Crystal record: InTlH6 (Fm-3m)

This crystal was built from InRhF6 (R-3; itself a constructed crystal) by replacing Rh by Tl, then replacing F by H.

Method
VASP relaxed the cell in r2SCAN, with PBE PAW potentials (H, In_d, Tl_d), a 520 eV cutoff, Gaussian smearing of 0.1 eV. That geometry also served for RPA@r2SCAN (VASP). A copy was also relaxed with PBEsol (Quantum ESPRESSO).

Computing times, on virtual CPUs of a shared Intel Xeon server
Method | k-points | One run
r2SCAN (VASP) | 8×8×8 | not given
PBEsol (Quantum ESPRESSO) | 8×8×8 | 57 s on 2 CPUs
r2SCAN+rVV10 (VASP) | 8×8×8 | not given
HSE06 (VASP) | 8×8×8 | not given
RPA@r2SCAN (VASP) | n/a | not given
One run is the wall time to compute the 8-atom cell from scratch, at fixed geometry with those k-points, plus any analysis of its bands, orbitals and charges, which differs between methods. HSE06 (VASP) takes its exact exchange from every second k-point along each axis. The RPA's time for a cell covers about twenty starts of its program, on the primitive cell and several k-meshes, which count as one run.

A machine-learned potential finds that this structure, once disturbed, distorts and gains at least 65 meV per atom. The RPA's numerical error is about 5 meV per atom in a crystal with a clear gap and 15 in one without, or at times three times that, so it doesn't resolve smaller differences. The density of states is a broadened average over interpolated bands, and can be 20% or more from the value at the Fermi level itself.

Properties
Property | r2SCAN | PBEsol | RPA@r2SCAN
Formation energy (eV/atom) | 0.444 | 0.402 | 0.597
Volume per atom (Å³) | 14.48 | 14.45 | n/a
Bulk modulus (GPa) | 46 | 45 | n/a
Density of states at E_F (states/eV per atom) | 0.14 | 0.15 | n/a
Shear modulus (GPa) | 22 | 21 | n/a
Debye temperature from elasticity (K) | 296 | 292 | n/a

It has no band gap in r2SCAN. It has none in HSE06 either.

Stability
At 0 K, local-orbital LDA in the program SIESTA finds no imaginary vibration at the zone centre, though the machine-learned potential SevenNet-0 finds it unstable, with imaginary vibration at the zone centre (down to 160i cm⁻¹). In r2SCAN it is unstable against its elements.

Structure
The crystal is cubic, Fm-3m (No. 225), with a = 7.738 Å. Its sites are H 24e (0, 0, 0.247); Tl 4b (0, 0, 1/2); In 4a (0, 0, 0).